Relaxed surfaces of Bi2Ga4O9 (P21212)

Miller indices refer to the conventional cell with roughly a = 8.0 Å, b = 8.3 Å, c = 5.9 Å. A slab's termination, or an adsorbate's site, needn't be the most stable one. Unless it was free, the lattice is the bulk crystal's, which may come from another functional.

A (010) slab (8 Bi, 16 Ga and 36 O atoms), relaxed in r2SCAN:
60
Lattice="5.9074 0 0 0 7.9506 0 0 0 32.4037" pbc="T T F"
Bi 5.771 5.871 7.415
O 1.634 4.929 7.637
O 4.598 4.655 8.577
Ga 2.892 5.218 8.921
O 0.062 7.099 9.149
O 2.975 7.107 9.139
Ga 4.422 0.028 10.061
Ga 1.527 0.074 10.064
O 2.965 1.289 10.446
O 5.904 1.191 10.544
O 2.36 4.439 10.499
Ga 2.861 2.901 11.345
Bi 0.139 5.242 11.348
O 4.473 6.909 11.641
O 1.456 6.981 11.699
O 4.426 2.972 12.366
O 1.407 2.831 12.507
Bi 5.797 1.348 12.704
Ga 2.992 6.725 12.758
O 2.928 5.017 13.406
O 0.014 5.104 13.508
O 3.12 0.009 14.081
Ga 4.369 3.967 14.125
Ga 1.507 3.924 14.158
O 5.862 2.791 14.719
O 2.958 2.906 14.925
Ga 2.974 1.153 15.475
Bi 5.904 6.545 15.538
O 1.415 4.972 15.851
O 4.465 4.994 15.859
O 1.442 1.019 16.544
O 4.493 0.997 16.552
Bi 0.004 2.57 16.866
Ga 2.933 5.128 16.929
O 2.95 6.882 17.478
O 0.045 6.767 17.684
Ga 4.4 7.899 18.246
O 2.788 3.984 18.322
Ga 1.539 7.943 18.279
O 5.893 1.129 18.895
O 2.98 1.042 18.998
Ga 2.916 2.749 19.646
Bi 0.11 5.323 19.7
O 4.5 6.806 19.897
O 1.481 6.948 20.037
O 4.451 3.005 20.704
O 1.434 2.934 20.763
Bi 5.768 1.266 21.055
Ga 3.047 6.876 21.058
O 3.547 0.463 21.905
O 0.003 5.166 21.86
O 2.942 5.264 21.958
Ga 1.485 4.004 22.342
Ga 4.381 4.049 22.339
O 2.932 3.132 23.265
O 5.846 3.124 23.255
Ga 3.015 1.243 23.483
O 1.309 0.68 23.826
O 4.273 0.954 24.766
Bi 0.137 1.895 24.988
